Relaxed structures from a DFT study of gaseous Mn(MeCp)(CO); name: carbonyl(methylcyclopentadienyl)manganese

They can include metastable forms and fragments. An ion may have rearranged or come apart. Learned potentials proposed many of the starting structures.

The neutral form of Mn(MeCp)(CO) (7 C, 7 H, 1 Mn and 1 O atoms, quintet), relaxed in ωB97X-D3(BJ):
16
pbc="F F F"
Mn -0.983 1.2 0.057
C 0.081 -0.582 1.152
C 0.572 -0.557 -0.181
C 2.009 -0.409 -0.6
C -0.545 -0.75 -1.048
C -1.72 -0.904 -0.25
C -1.328 -0.796 1.115
H 0.687 -0.46 2.051
H 2.092 0.077 -1.584
H 2.575 0.194 0.126
H 2.5 -1.394 -0.673
H -0.499 -0.804 -2.137
H -2.727 -1.107 -0.618
H -1.988 -0.885 1.979
C -0.526 3.038 0.242
O -0.199 4.139 0.369

The cation of Mn(MeCp)(CO) (7 C, 7 H, 1 Mn and 1 O atoms, charge +1, sextet), relaxed in ωB97X-D3(BJ):
16
pbc="F F F"
Mn 1.173 -0.105 -0.737
C -0.615 -1.192 0.084
C -0.831 0.208 0.284
C -1.988 1.015 -0.235
C 0.216 0.676 1.14
C 1.054 -0.43 1.482
C 0.54 -1.586 0.829
H -1.252 -1.853 -0.505
H -2.367 0.618 -1.187
H -2.816 0.976 0.491
H -1.719 2.072 -0.371
H 0.327 1.7 1.502
H 1.921 -0.397 2.144
H 0.943 -2.598 0.901
C 2.392 0.334 -2.463
O 3.021 0.565 -3.359

The anion of Mn(MeCp)(CO) (7 C, 7 H, 1 Mn and 1 O atoms, charge -1, quartet), relaxed in ωB97X-D3(BJ):
16
pbc="F F F"
Mn -0.885 1.37 0.388
C 0.058 -0.763 1.124
C 0.526 -0.637 -0.213
C 1.966 -0.591 -0.651
C -0.613 -0.584 -1.061
C -1.786 -0.668 -0.254
C -1.369 -0.78 1.105
H 0.69 -0.818 2.013
H 2.082 0.02 -1.559
H 2.6 -0.144 0.13
H 2.361 -1.601 -0.87
H -0.588 -0.477 -2.148
H -2.817 -0.675 -0.613
H -2.023 -0.891 1.973
C -0.308 3.053 0.339
O 0.105 4.185 0.298
